Relaxed structures from a DFT study of these cases:
- Hf on In's site with added H near the interface of amorphous HfO2 on amorphous In2O3
- Hf on In's site near the interface of amorphous HfO2 on amorphous In2O3

They can include metastable forms and reference structures, such as a clean host or a free molecule. Learned potentials proposed many of the starting structures, and made any amorphous part.

A periodic cell (Hf41In51O158, charge +2, net moment 1 μB), relaxed in r2SCAN:
250
Lattice="11 0 0 0 11 0 0 0 26.2338" pbc="T T T"
O 10.877 9.502 0.006
Hf 7.724 8.128 0.221
Hf 5.692 5.417 0.341
O 9.54 7.153 0.264
O 5.822 9.433 0.302
O 10.997 4.58 0.416
In 1.848 5.67 0.504
O 3.972 6.371 0.496
In 9.824 0.24 0.637
O 1.056 0.845 0.574
O 7.724 0.898 0.751
O 2.728 3.669 0.998
O 2.758 9.687 1.104
In 4.224 8.248 1.312
In 5.731 0.315 1.414
In 0.764 2.914 1.413
O 3.79 1.263 1.605
O 6.627 7.076 1.633
O 8.673 9.358 1.663
O 9.908 1.994 1.907
In 10.761 8.306 1.864
O 1.57 7.223 2.03
In 7.922 2.842 2.052
O 5.618 4.554 2.129
In 2.126 0.155 2.45
O 6.109 1.982 2.677
In 4.205 3.047 2.71
O 1.009 4.74 2.914
O 0.224 10.162 3.058
O 8.241 4.642 3.181
O 1.378 1.95 3.302
O 4.305 7.466 3.32
In 7.526 9.168 3.339
O 5.657 10.164 3.292
In 6.456 5.952 3.46
In 10.163 5.348 3.623
In 2.395 6.402 3.742
O 10.049 7.467 3.731
In 10.317 1.431 3.93
O 8.275 1.92 4.107
O 3.518 4.495 4.179
O 7.161 7.575 4.523
O 2.714 10.533 4.505
In 6.364 0.921 4.589
O 4.355 1.976 4.676
In 1.591 3.595 4.665
O 10.439 3.423 4.828
In 4.268 9.017 4.782
In 0.816 9.536 4.998
O 7.905 10.363 5.001
O 2.279 8.008 5.232
In 8.257 3.623 5.386
O 6.383 5.009 5.412
O 1.288 5.582 5.557
O 10.787 0.456 5.697
O 9.213 5.512 5.685
In 8.958 7.541 5.652
In 4.796 3.68 5.835
In 3.219 0.843 6.137
O 6.707 2.409 6.222
O 5.147 10.71 6.225
O 1.885 2.557 6.452
O 10.4 8.874 6.475
O 4.653 7.896 6.579
In 9.066 10.573 6.656
In 10.762 4.904 6.961
In 2.623 6.7 6.957
In 6.021 6.315 7.106
O 7.565 7.877 7.231
O 4.182 5.172 7.251
In 0.365 1.604 7.534
O 4.233 2.28 7.531
O 9.688 3.084 7.489
O 1.949 10.888 7.644
In 5.795 9.307 7.781
In 6.051 1.335 7.864
O 1.548 4.98 8.127
O 7.482 10.765 8.107
O 10.103 6.425 8.288
O 10.205 0.081 8.398
In 2.967 3.593 8.533
O 7.279 5.183 8.61
O 1.739 7.664 8.569
In 0.435 9.253 8.557
In 8.324 7.137 9.071
O 5.822 7.694 9.134
O 4.794 10.887 9.108
In 8.732 3.523 9.341
O 1.502 2.164 9.381
In 2.676 0.348 9.622
O 6.625 2.375 9.61
In 0.714 6.047 9.692
O 9.585 8.838 9.686
In 8.726 10.84 9.952
In 6.018 4.449 10.135
O 10.409 4.423 10.12
O 4.031 4.221 10.18
O 1.371 9.962 10.427
O 9.338 1.815 10.63
O 6.512 9.954 10.659
In 5.541 0.939 10.899
In 0.359 2.869 11.103
Hf 5.633 7.914 11.127
O 7.799 7.355 11.156
O 7.778 4.248 11.303
O 3.648 7.483 11.292
O 3.57 1.189 11.354
O 0.48 7.154 11.429
O 1.675 4.731 11.535
O 5.72 5.945 11.67
In 9.674 8.254 11.783
In 1.976 8.611 11.875
In 3.635 5.381 11.983
O 8.917 10.242 12.017
In 8.286 2.579 12.433
O 6.798 1.081 12.456
O 0.926 1.57 12.749
In 7.676 5.825 12.738
O 10.21 3.676 12.892
In 0.202 5.504 12.916
O 5.806 8.737 13.027
In 2.992 2.284 13.088
O 4.488 3.692 13.09
O 9.469 6.79 13.34
O 0.177 9.044 13.258
In 7.205 10.239 13.39
In 10.403 10.95 13.37
O 3.114 9.11 13.535
O 9.249 1.558 14.02
O 3.93 6.112 14.094
O 7.205 3.472 14.152
O 1.615 3.909 14.196
O 6.666 6.025 14.525
O 3.661 1.034 14.604
Hf 0.113 2.649 14.605
O 0.75 6.425 14.724
Hf 4.487 8.113 14.703
O 8.795 9.38 14.664
Hf 5.404 4.31 14.808
In 2.24 10.473 14.826
O 0.481 0.551 15.141
Hf 10.452 8.04 15.145
O 6.9 0.384 15.178
Hf 2.421 5.514 15.501
Hf 7.947 2.234 15.64
O 9.674 3.643 15.652
O 6.21 8.467 15.686
O 1.209 8.845 15.69
O 3.597 3.881 15.904
O 3.867 9.765 16.064
Hf 4.924 0.645 16.216
O 9.194 6.547 16.211
O 5.904 2.631 16.253
O 3.357 7.208 16.278
Hf 7.14 6.871 16.421
Hf 8.1 10.098 16.532
O 9.154 0.853 16.607
O 0.908 2.474 16.587
O 5.705 5.385 16.683
O 10.032 9.313 16.899
Hf 9.383 4.77 17.284
O 1.751 5.085 17.35
Hf 0.107 0.813 17.42
Hf 2.285 8.548 17.373
O 8.037 3.257 17.486
O 6.252 10.739 17.489
O 3.659 1.192 17.629
Hf 2.573 3.153 17.653
O 7.765 8.387 17.719
O 1.513 10.429 17.859
Hf 6.242 4.026 18.005
O 0.682 7.496 18.089
O 7.648 5.652 18.227
O 4.401 3.475 18.543
O 10.61 4.482 18.766
O 8.505 10.367 18.812
O 1.495 1.699 18.944
Hf 9.979 8.631 18.853
O 10.076 1.589 19.044
Hf 6.576 9.682 19.135
O 3.174 9.072 19.173
Hf 2.927 0.172 19.383
Hf 1.212 5.849 19.353
O 5.826 7.856 19.355
O 3.143 6.307 19.541
O 2.131 3.918 19.625
O 9.032 7.239 19.891
O 4.965 10.723 19.921
Hf 0.233 2.957 20.137
O 6.138 4.484 20.075
Hf 7.138 6.419 20.213
O 10.528 9.947 20.253
Hf 8.945 0.612 20.434
Hf 4.101 3.681 20.523
Hf 4.024 7.698 20.494
O 7.211 1.81 20.596
O 0.472 7.465 20.589
O 3.677 1.717 20.772
O 7.201 10.253 21.057
O 0.287 4.934 21.167
O 1.94 10.768 21.209
O 8.438 5.147 21.269
O 9.582 2.503 21.352
Hf 5.633 0.789 21.54
O 5.474 6.674 21.482
Hf 0.857 9.116 21.729
Hf 7.459 3.505 21.835
Hf 9.899 6.546 21.832
O 1.096 2.484 21.984
O 3.199 4.729 21.97
O 7.801 7.595 22
O 2.775 8.093 22.019
O 5.379 2.866 22.144
O 9.33 0.136 22.38
O 10.016 8.537 22.628
O 4.263 10.943 22.737
Hf 2.476 1.082 22.823
Hf 8.057 9.567 22.89
Hf 1.325 4.458 23.005
O 6.459 4.809 23.179
O 0.687 6.489 23.16
Hf 10.232 1.8 23.297
Hf 6.454 6.831 23.364
O 6.792 0.347 23.524
O 8.211 2.808 23.533
Hf 4.444 4.41 23.613
O 6.161 8.861 23.631
O 0.818 0.615 23.831
O 3.002 2.833 23.811
O 1.161 9.058 23.814
O 9.265 6.279 23.891
O 4.534 6.458 23.909
O 10.768 3.669 24.002
Hf 2.619 7.326 23.982
O 2.498 5.235 24.507
Hf 5.028 10.315 24.537
Hf 10.48 7.88 24.676
O 8.591 9.012 24.798
O 3.145 0.444 24.866
O 3.527 8.914 24.932
O 9.355 1.147 25.035
Hf 7.424 1.783 25.104
In 9.414 4.753 25.331
O 6.895 6.574 25.381
O 5.014 3.861 25.489
Hf 1.77 10.12 25.544
O 5.493 1.106 25.608
O 1.284 7.367 25.592
In 3.563 2.245 25.879
O 7.803 3.659 26.22

A periodic cell (Hf41In51O158, charge +2, net moment 1 μB), relaxed in r2SCAN:
250
Lattice="11 0 0 0 11 0 0 0 26.2338" pbc="T T T"
O 7.773 3.699 0.002
Hf 7.71 8.115 0.242
Hf 5.778 5.362 0.346
O 9.546 7.143 0.255
O 5.795 9.386 0.326
O 10.994 4.582 0.448
In 1.883 5.635 0.487
O 4.033 6.304 0.46
O 1.038 0.849 0.562
In 9.8 0.231 0.654
O 7.71 0.899 0.747
O 2.725 3.649 0.985
O 2.735 9.725 1.07
In 4.087 8.193 1.26
In 5.726 0.274 1.436
In 0.761 2.894 1.403
O 3.797 1.258 1.616
O 6.724 6.959 1.6
O 8.672 9.364 1.653
In 10.83 8.289 1.838
O 9.901 1.987 1.924
O 1.707 7.246 1.981
In 7.916 2.847 2.072
O 5.654 4.509 2.138
In 2.131 0.159 2.458
O 6.13 1.939 2.686
In 4.244 3.022 2.735
O 1.057 4.77 2.92
O 0.261 10.131 3.039
O 8.244 4.648 3.199
O 1.374 1.953 3.29
O 4.372 7.433 3.28
In 7.569 9.227 3.364
O 5.677 10.175 3.351
In 6.418 5.98 3.462
In 10.177 5.334 3.587
In 2.436 6.387 3.737
O 10.131 7.449 3.693
In 10.323 1.46 3.967
O 8.292 1.963 4.128
O 3.573 4.489 4.187
O 7.214 7.595 4.501
O 2.758 10.542 4.51
In 6.398 0.949 4.633
O 4.4 1.982 4.707
In 1.649 3.582 4.652
In 4.296 9.01 4.738
O 10.484 3.459 4.84
In 0.849 9.534 4.99
O 7.954 10.414 5.016
O 2.312 8.002 5.197
In 8.253 3.684 5.372
O 6.387 5.062 5.416
O 1.404 5.562 5.584
In 9.005 7.558 5.606
O 10.82 0.446 5.704
O 9.259 5.536 5.689
In 4.832 3.693 5.883
In 3.272 0.837 6.165
O 6.742 2.461 6.25
O 1.925 2.53 6.432
O 5.212 10.775 6.353
O 4.678 7.947 6.534
O 10.431 8.864 6.472
In 9.097 10.559 6.694
In 10.858 4.866 6.901
In 2.709 6.709 6.957
In 6.051 6.403 7.081
O 7.574 7.987 7.235
O 4.274 5.181 7.352
In 0.428 1.59 7.546
O 9.798 3.094 7.523
O 4.272 2.293 7.559
O 2.021 10.864 7.688
In 6.103 1.337 7.892
In 5.774 9.345 7.894
O 1.629 4.945 8.161
O 10.247 6.408 8.215
O 7.535 10.777 8.197
O 10.277 0.058 8.414
In 0.579 9.284 8.545
In 3.04 3.579 8.604
O 7.437 5.362 8.574
O 1.838 7.658 8.58
In 8.526 7.231 8.922
O 5.537 7.62 9.098
O 4.907 0.035 9.347
In 8.819 3.568 9.329
O 1.561 2.143 9.396
O 6.736 2.586 9.487
In 2.768 0.331 9.681
In 0.779 6.062 9.665
O 9.767 8.802 9.706
In 6.123 4.66 9.994
In 8.813 10.846 9.968
O 10.444 4.493 10.228
O 4.258 3.908 10.31
O 1.461 9.932 10.47
O 9.426 1.838 10.599
O 7.076 9.233 10.62
In 5.35 1.63 10.888
O 7.643 7.881 10.931
In 0.401 2.832 11.087
Hf 5.454 7.874 11.097
O 7.784 4.261 11.302
O 3.531 7.31 11.343
O 0.504 7.1 11.447
O 3.457 1.241 11.489
O 1.746 4.604 11.571
O 5.817 5.987 11.674
In 9.73 8.27 11.785
In 1.962 8.567 11.929
In 3.686 5.253 12.017
O 9.008 10.272 12.023
O 6.859 0.999 12.097
In 8.32 2.526 12.35
O 0.841 1.544 12.8
In 0.159 5.462 12.831
O 10.177 3.653 12.915
In 7.623 5.546 12.965
O 5.696 8.76 12.984
O 4.52 3.6 13.143
O 9.325 6.714 13.143
In 2.882 2.316 13.195
In 7.157 10.238 13.242
O 0.154 8.987 13.305
In 10.395 10.933 13.419
O 3.082 9.041 13.593
O 9.178 1.551 14.012
O 7.207 3.592 14.112
O 3.874 6.036 14.101
O 1.571 3.874 14.227
O 3.587 1.02 14.646
Hf 0.048 2.63 14.62
O 6.479 6.116 14.58
O 8.763 9.367 14.618
O 0.639 6.389 14.68
Hf 4.51 8.065 14.702
Hf 5.306 4.324 14.884
In 2.214 10.435 14.861
O 6.838 0.388 15.069
O 0.441 0.521 15.181
Hf 10.423 8.054 15.166
Hf 2.324 5.522 15.495
Hf 7.9 2.236 15.604
O 9.617 3.642 15.644
O 6.213 8.511 15.706
O 1.182 8.807 15.716
O 3.533 3.895 15.922
O 3.853 9.736 16.083
Hf 4.883 0.623 16.206
O 5.864 2.636 16.205
O 9.109 6.531 16.166
O 3.317 7.184 16.264
Hf 7.087 6.886 16.48
Hf 8.043 10.087 16.466
O 9.085 0.857 16.576
O 0.848 2.462 16.605
O 5.66 5.381 16.755
O 9.988 9.332 16.874
Hf 9.34 4.762 17.282
O 1.67 5.075 17.336
Hf 0.053 0.791 17.428
Hf 2.27 8.521 17.398
O 7.994 3.248 17.467
O 6.253 10.765 17.46
O 3.62 1.188 17.618
Hf 2.522 3.146 17.663
O 7.758 8.404 17.719
O 1.472 10.411 17.861
Hf 6.22 4.011 18.045
O 0.624 7.495 18.075
O 7.635 5.646 18.248
O 4.37 3.449 18.545
O 10.559 4.48 18.77
Hf 9.935 8.649 18.847
O 8.485 10.382 18.808
O 1.46 1.693 18.949
O 10.035 1.598 19.04
Hf 6.558 9.706 19.124
O 3.168 9.096 19.167
Hf 1.16 5.851 19.349
O 5.81 7.873 19.331
Hf 2.901 0.178 19.383
O 3.083 6.363 19.47
O 2.102 3.928 19.615
O 8.995 7.266 19.893
O 4.955 10.754 19.902
Hf 0.198 2.957 20.14
O 6.101 4.485 20.085
Hf 7.114 6.431 20.229
O 10.502 9.955 20.248
Hf 8.919 0.614 20.441
Hf 4.077 3.662 20.53
Hf 3.995 7.702 20.474
O 7.189 1.817 20.595
O 0.44 7.466 20.579
O 3.638 1.71 20.789
O 7.182 10.253 21.056
O 0.259 4.93 21.161
O 1.913 10.767 21.205
O 8.42 5.145 21.253
O 9.559 2.502 21.361
O 5.443 6.694 21.457
Hf 5.62 0.784 21.552
Hf 0.831 9.114 21.723
Hf 7.439 3.509 21.844
Hf 9.877 6.545 21.835
O 3.181 4.737 21.949
O 1.072 2.485 21.979
O 7.777 7.584 22.011
O 2.749 8.102 21.996
O 5.358 2.857 22.145
O 9.311 0.138 22.388
O 9.995 8.534 22.621
O 4.246 10.929 22.733
Hf 2.464 1.086 22.815
Hf 8.043 9.566 22.901
Hf 1.308 4.452 22.999
O 6.426 4.827 23.149
O 0.691 6.49 23.131
Hf 10.21 1.805 23.31
Hf 6.404 6.849 23.364
O 6.774 0.358 23.525
O 8.189 2.819 23.543
Hf 4.419 4.415 23.613
O 6.136 8.877 23.617
O 0.804 0.619 23.834
O 2.983 2.839 23.794
O 1.14 9.059 23.808
O 9.285 6.267 23.888
O 4.489 6.472 23.867
O 10.759 3.672 24.014
Hf 2.586 7.327 23.966
O 2.487 5.227 24.497
Hf 5.004 10.307 24.547
Hf 10.464 7.88 24.677
O 3.137 0.461 24.848
O 8.573 9.001 24.795
O 3.495 8.914 24.933
O 9.336 1.157 25.046
Hf 7.399 1.788 25.116
O 6.891 6.579 25.346
In 9.418 4.775 25.36
O 5.039 3.828 25.458
Hf 1.737 10.16 25.521
O 5.483 1.075 25.625
O 1.262 7.332 25.583
In 3.575 2.241 25.883
O 10.866 9.5 26.228

A periodic cell (Hf41In51O158, charge +3), relaxed in r2SCAN:
250
Lattice="11 0 0 0 11 0 0 0 26.2338" pbc="T T T"
O 7.789 3.697 0.009
O 10.869 9.501 0.02
O 9.551 7.131 0.25
Hf 7.717 8.112 0.244
Hf 5.791 5.344 0.347
O 5.819 9.381 0.356
O 0.013 4.572 0.466
In 1.891 5.63 0.478
O 4.043 6.281 0.482
In 9.817 0.237 0.639
O 1.063 0.843 0.579
O 7.732 0.897 0.763
O 2.754 3.639 0.999
O 2.736 9.705 1.097
In 4.115 8.191 1.226
In 0.794 2.889 1.415
In 5.762 0.26 1.462
O 3.835 1.242 1.644
O 6.755 6.947 1.633
O 8.676 9.325 1.704
O 9.932 1.969 1.933
In 10.816 8.28 1.852
O 1.659 7.215 1.993
In 7.943 2.797 2.083
O 5.699 4.46 2.134
In 2.16 0.15 2.47
O 6.168 1.899 2.753
In 4.279 2.994 2.765
O 1.102 4.74 2.946
O 0.277 10.137 3.073
O 8.341 4.58 3.164
O 4.327 7.45 3.245
O 1.425 1.941 3.305
In 6.598 5.849 3.441
In 7.553 9.115 3.395
O 5.704 10.137 3.394
In 10.23 5.295 3.622
In 2.461 6.365 3.724
O 10.15 7.427 3.725
In 10.378 1.413 3.944
O 8.339 1.876 4.195
O 3.615 4.443 4.22
O 7.248 7.478 4.556
O 2.78 10.528 4.551
In 6.435 0.886 4.691
In 1.681 3.567 4.683
In 4.285 8.969 4.711
O 4.433 1.913 4.761
O 10.53 3.401 4.845
In 0.887 9.52 4.998
O 7.925 10.278 5.098
O 2.341 7.976 5.225
O 6.479 4.897 5.378
In 8.373 3.55 5.505
O 1.41 5.55 5.597
In 9.095 7.532 5.639
O 10.856 0.449 5.715
O 9.293 5.495 5.686
In 4.886 3.601 5.911
In 3.308 0.789 6.233
O 6.786 2.353 6.34
O 5.242 10.729 6.425
O 1.996 2.555 6.482
O 4.763 7.838 6.476
O 10.489 8.886 6.486
In 9.132 10.568 6.699
In 6.182 6.294 6.941
In 10.862 4.927 6.971
In 2.743 6.675 6.966
O 7.679 7.939 7.221
O 4.338 5.12 7.324
In 0.435 1.639 7.514
O 9.76 3.12 7.486
O 4.285 2.195 7.657
In 5.958 9.175 7.679
O 2.041 10.899 7.747
In 6.135 1.318 8.045
O 1.66 4.993 8.17
O 10.248 6.518 8.226
O 7.563 10.753 8.263
O 10.304 0.119 8.383
O 7.547 5.237 8.417
In 0.561 9.274 8.54
In 3.032 3.568 8.556
O 1.863 7.677 8.568
In 8.465 7.179 9.038
O 5.846 7.267 9.047
In 8.731 3.588 9.327
O 1.493 2.223 9.384
O 6.655 2.702 9.533
O 4.859 0.147 9.573
O 5.199 9.716 9.617
In 0.783 6.087 9.688
O 9.683 8.9 9.678
In 2.668 0.439 9.766
In 6.069 4.939 9.837
In 8.91 10.965 9.955
O 10.404 4.512 10.135
O 4.251 4.029 10.239
O 1.376 9.997 10.447
O 9.383 1.923 10.623
O 7.725 7.51 11.044
Hf 5.424 7.979 10.952
In 0.351 2.912 11.101
In 5.26 2.218 11.208
O 3.51 7.426 11.234
O 7.686 4.388 11.278
O 0.42 7.165 11.419
O 3.381 1.447 11.462
O 1.692 4.737 11.522
O 5.628 6.045 11.622
In 9.621 8.324 11.761
In 1.899 8.62 11.878
In 3.637 5.344 11.97
O 8.807 10.303 11.964
O 6.774 1.18 12.105
In 8.265 2.696 12.4
In 7.579 5.986 12.648
O 5.722 8.882 12.747
O 0.775 1.59 12.789
O 10.156 3.736 12.892
In 0.132 5.551 12.866
O 4.535 3.57 12.993
O 0.133 9.085 13.223
In 7.04 10.404 13.237
In 2.8 2.37 13.257
O 9.395 6.862 13.304
O 3.067 9.122 13.503
In 10.244 10.933 13.465
O 9.151 1.608 14.005
O 3.88 6.053 14.042
O 7.115 3.407 14.146
O 1.539 3.916 14.183
O 6.584 6 14.448
O 3.58 1.031 14.617
Hf 10.998 2.665 14.604
Hf 4.417 8.102 14.632
O 8.788 9.473 14.582
O 0.692 6.421 14.699
Hf 5.374 4.294 14.791
In 2.157 10.478 14.785
O 6.813 0.4 15.085
Hf 10.377 8.035 15.124
O 0.408 0.572 15.171
O 6.185 8.475 15.434
Hf 2.367 5.514 15.48
Hf 7.876 2.228 15.656
O 9.571 3.651 15.657
O 1.135 8.868 15.673
O 3.539 3.857 15.829
O 3.806 9.759 16.043
O 9.091 6.529 16.149
Hf 4.862 0.65 16.21
O 3.32 7.222 16.198
O 5.843 2.63 16.26
Hf 7.064 6.881 16.348
Hf 8.037 10.07 16.459
O 9.1 0.824 16.589
O 0.845 2.526 16.574
O 5.657 5.378 16.633
O 9.883 9.133 16.883
Hf 9.301 4.791 17.291
O 1.764 5.098 17.341
Hf 2.274 8.59 17.328
Hf 0.055 0.869 17.423
O 7.978 3.258 17.509
O 6.248 10.816 17.452
O 3.576 1.179 17.612
Hf 2.528 3.153 17.649
O 7.464 8.426 17.591
O 1.36 10.399 17.907
Hf 6.192 4.045 18.002
O 0.716 7.491 18.06
O 7.581 5.687 18.198
O 4.355 3.476 18.522
O 10.58 4.518 18.736
O 8.52 10.297 18.805
O 1.447 1.718 18.93
Hf 10.089 8.663 18.912
O 10.015 1.626 19.033
O 3.152 9.092 19.137
Hf 6.556 9.712 19.098
Hf 1.204 5.863 19.331
Hf 2.882 0.184 19.395
O 5.791 7.909 19.403
O 2.094 3.929 19.612
O 3.134 6.308 19.554
O 8.98 7.327 19.829
O 4.936 10.761 19.889
Hf 0.186 2.989 20.133
O 6.096 4.511 20.055
Hf 7.104 6.456 20.204
O 10.529 10.018 20.313
Hf 8.918 0.607 20.435
Hf 4.072 3.704 20.513
O 0.419 7.53 20.539
Hf 4 7.722 20.493
O 7.191 1.828 20.592
O 3.642 1.734 20.764
O 7.177 10.273 21.046
O 0.258 4.968 21.146
O 8.421 5.174 21.226
O 1.937 10.782 21.22
O 9.558 2.52 21.354
Hf 5.607 0.808 21.516
O 5.442 6.682 21.474
Hf 7.443 3.527 21.826
Hf 9.867 6.576 21.826
Hf 0.846 9.143 21.76
O 1.07 2.511 21.978
O 3.17 4.734 21.965
O 7.786 7.598 21.999
O 2.75 8.127 22.016
O 5.356 2.887 22.121
O 9.288 0.167 22.395
O 9.996 8.558 22.632
O 4.256 10.964 22.741
Hf 2.465 1.114 22.826
Hf 8.033 9.587 22.903
Hf 1.299 4.481 22.991
O 0.692 6.526 23.113
O 6.442 4.83 23.159
Hf 10.209 1.828 23.3
Hf 6.415 6.849 23.357
O 6.778 0.356 23.549
O 8.179 2.814 23.527
Hf 4.426 4.418 23.607
O 6.138 8.879 23.623
O 0.804 0.635 23.827
O 3.002 2.842 23.814
O 1.148 9.076 23.834
O 9.288 6.279 23.882
O 4.497 6.473 23.88
O 10.751 3.698 24.011
Hf 2.598 7.338 23.977
O 2.478 5.238 24.498
Hf 5.018 10.329 24.537
Hf 10.467 7.888 24.677
O 8.577 9.012 24.807
O 3.143 0.46 24.865
O 3.515 8.912 24.964
O 9.347 1.183 25.051
Hf 7.41 1.8 25.112
In 9.431 4.794 25.38
O 6.884 6.586 25.361
O 5.056 3.825 25.454
Hf 1.753 10.159 25.546
O 1.267 7.337 25.585
O 5.5 1.072 25.654
In 3.601 2.239 25.894

A periodic cell (Hf41In51O158, charge +3), relaxed in r2SCAN:
250
Lattice="11 0 0 0 11 0 0 0 26.2338" pbc="T T T"
O 10.858 9.508 0.018
Hf 5.713 5.389 0.311
O 9.543 7.175 0.288
Hf 7.719 8.13 0.254
O 5.806 9.407 0.336
O 10.98 4.577 0.41
In 1.843 5.646 0.48
O 3.976 6.317 0.477
In 9.815 0.24 0.622
O 1.048 0.856 0.558
O 7.721 0.875 0.743
O 2.732 3.65 0.982
O 2.7 9.705 1.089
In 4.12 8.232 1.196
In 5.742 0.286 1.438
In 0.762 2.907 1.377
O 3.813 1.248 1.602
O 6.686 6.989 1.608
O 8.642 9.337 1.757
O 9.912 1.982 1.895
In 10.77 8.304 1.864
In 7.928 2.78 2.021
O 1.589 7.229 1.996
O 5.648 4.509 2.092
In 2.137 0.168 2.437
O 6.13 1.963 2.701
In 4.213 3.052 2.689
O 1.033 4.736 2.891
O 0.236 10.169 3.084
O 8.301 4.539 3.177
O 4.284 7.509 3.22
O 1.397 1.956 3.269
In 6.584 5.892 3.377
O 5.685 10.191 3.377
In 7.537 9.185 3.468
In 10.198 5.318 3.627
In 2.417 6.401 3.697
O 10.148 7.438 3.753
In 10.375 1.398 3.897
O 8.315 1.727 4.15
O 3.509 4.548 4.15
O 7.28 7.478 4.542
O 2.74 10.555 4.524
In 6.315 0.98 4.643
O 4.3 2.044 4.639
In 1.611 3.588 4.636
In 4.232 9.017 4.673
O 10.443 3.39 4.791
In 0.878 9.539 5.009
O 2.341 7.976 5.244
In 8.291 3.553 5.328
O 6.397 4.974 5.272
O 7.692 10.188 5.332
O 1.243 5.567 5.548
O 10.87 0.472 5.693
O 9.214 5.465 5.696
In 9.126 7.514 5.673
In 4.769 3.77 5.797
In 3.221 0.918 6.164
O 6.714 2.484 6.204
O 5.167 0.002 6.319
O 1.855 2.582 6.436
O 4.917 8.112 6.464
O 10.479 8.915 6.488
In 9.184 10.684 6.658
In 6.14 6.418 6.763
In 2.565 6.656 6.947
In 10.791 4.831 6.957
O 4.259 5.388 7.191
O 7.712 7.927 7.223
In 6.28 9.5 7.256
O 4.247 2.512 7.426
O 9.764 3.041 7.512
In 0.446 1.595 7.598
O 2.008 10.94 7.706
In 6.02 1.495 7.934
O 7.588 0.002 8.087
O 1.624 4.973 8.15
O 10.154 6.385 8.249
O 10.265 0.089 8.452
O 7.122 5.615 8.499
In 3.013 3.594 8.632
O 1.757 7.667 8.565
In 0.531 9.32 8.588
In 8.444 7.206 9.066
O 4.76 0.622 9.389
O 1.543 2.201 9.428
In 8.852 3.402 9.383
O 6.116 8.776 9.359
O 6.831 2.7 9.454
In 0.731 6.059 9.682
O 9.658 8.852 9.715
In 2.733 0.407 9.76
In 6.156 4.676 10.008
In 8.686 10.851 9.97
O 10.479 4.402 10.138
O 4.282 3.869 10.291
O 6.628 9.72 10.407
O 1.444 9.961 10.457
O 9.422 1.78 10.691
In 5.218 1.831 11.051
In 0.41 2.842 11.164
O 7.81 7.323 11.152
O 3.708 7.48 11.249
O 7.837 4.31 11.293
Hf 5.688 7.989 11.251
O 0.497 7.141 11.434
O 1.771 4.727 11.533
O 3.334 1.275 11.638
O 5.732 5.965 11.643
In 9.681 8.273 11.804
In 2.012 8.584 11.879
In 3.714 5.345 12.005
O 8.881 10.249 12.024
O 6.8 1.111 12.121
In 8.291 2.603 12.418
O 0.798 1.567 12.843
In 7.734 5.811 12.761
O 10.197 3.717 12.911
In 0.237 5.511 12.907
O 5.804 8.801 13.05
O 4.539 3.619 13.08
In 2.872 2.378 13.322
O 0.188 9.054 13.256
In 7.155 10.382 13.307
O 9.497 6.815 13.356
In 10.351 10.939 13.408
O 3.115 9.068 13.558
O 9.178 1.562 14.026
O 7.169 3.442 14.133
O 3.957 6.078 14.11
O 1.565 3.903 14.219
O 6.693 6.013 14.523
Hf 0.029 2.637 14.636
O 8.785 9.408 14.633
O 3.586 1.023 14.698
O 0.763 6.423 14.719
Hf 5.406 4.314 14.819
Hf 4.468 8.118 14.772
In 2.195 10.444 14.818
O 6.836 0.402 15.123
Hf 10.437 8.036 15.137
O 0.431 0.53 15.185
Hf 2.413 5.515 15.524
Hf 7.904 2.237 15.66
O 9.6 3.651 15.657
O 6.214 8.463 15.695
O 1.196 8.823 15.699
O 3.57 3.854 15.871
O 3.846 9.748 16.08
Hf 4.889 0.642 16.243
O 9.193 6.544 16.216
O 5.878 2.635 16.266
O 3.346 7.199 16.297
Hf 7.142 6.864 16.427
Hf 8.073 10.08 16.492
O 9.104 0.847 16.598
O 0.855 2.478 16.596
O 5.69 5.388 16.676
O 10.012 9.326 16.884
Hf 9.354 4.766 17.306
Hf 0.07 0.789 17.419
O 1.744 5.075 17.356
Hf 2.253 8.541 17.398
O 8.008 3.252 17.515
O 6.248 10.73 17.466
O 3.642 1.194 17.661
Hf 2.538 3.133 17.663
O 7.77 8.384 17.714
O 1.492 10.419 17.864
Hf 6.216 4.032 18.016
O 0.651 7.488 18.098
O 7.628 5.657 18.228
O 4.369 3.493 18.535
O 10.596 4.476 18.769
Hf 9.937 8.631 18.838
O 8.487 10.365 18.81
O 1.468 1.688 18.939
O 10.048 1.583 19.04
Hf 6.562 9.683 19.129
O 3.156 9.071 19.183
Hf 2.904 0.165 19.395
Hf 1.191 5.842 19.366
O 5.815 7.856 19.351
O 3.121 6.309 19.536
O 2.108 3.906 19.628
O 9.015 7.236 19.893
O 4.954 10.728 19.908
Hf 0.208 2.945 20.137
O 6.117 4.483 20.078
Hf 7.122 6.421 20.224
O 10.508 9.931 20.246
Hf 8.925 0.603 20.433
Hf 4.08 3.674 20.52
Hf 4.009 7.694 20.495
O 7.194 1.804 20.595
O 0.462 7.445 20.604
O 3.654 1.71 20.779
O 7.185 10.244 21.058
O 0.268 4.919 21.17
O 1.917 10.762 21.213
O 8.427 5.139 21.262
O 9.563 2.493 21.353
Hf 5.62 0.783 21.535
O 5.457 6.676 21.481
Hf 0.835 9.105 21.726
Hf 7.444 3.501 21.831
Hf 9.886 6.536 21.836
O 1.075 2.467 21.983
O 3.183 4.728 21.962
O 7.789 7.584 22.008
O 2.763 8.092 22.022
O 5.364 2.862 22.141
O 9.321 0.124 22.38
O 10.002 8.525 22.634
O 4.252 10.926 22.733
Hf 2.467 1.076 22.817
Hf 8.049 9.557 22.895
Hf 1.314 4.446 23.001
O 6.448 4.812 23.173
O 0.679 6.476 23.158
Hf 10.223 1.79 23.288
Hf 6.432 6.834 23.368
O 6.778 0.349 23.52
O 8.202 2.812 23.532
Hf 4.433 4.403 23.601
O 6.146 8.865 23.627
O 0.811 0.606 23.842
O 2.99 2.827 23.8
O 1.147 9.05 23.815
O 9.264 6.266 23.904
O 4.515 6.453 23.906
O 10.764 3.652 24.003
Hf 2.599 7.317 23.977
O 2.486 5.223 24.503
Hf 5.015 10.309 24.533
Hf 10.462 7.866 24.684
O 8.576 9.009 24.809
O 3.143 0.439 24.854
O 9.341 1.145 25.028
O 3.514 8.897 24.967
Hf 7.408 1.77 25.086
In 9.401 4.718 25.312
O 6.889 6.594 25.373
O 5.026 3.827 25.461
Hf 1.735 10.144 25.518
O 5.493 1.075 25.621
O 1.266 7.353 25.589
In 3.576 2.231 25.869
O 7.787 3.649 26.213
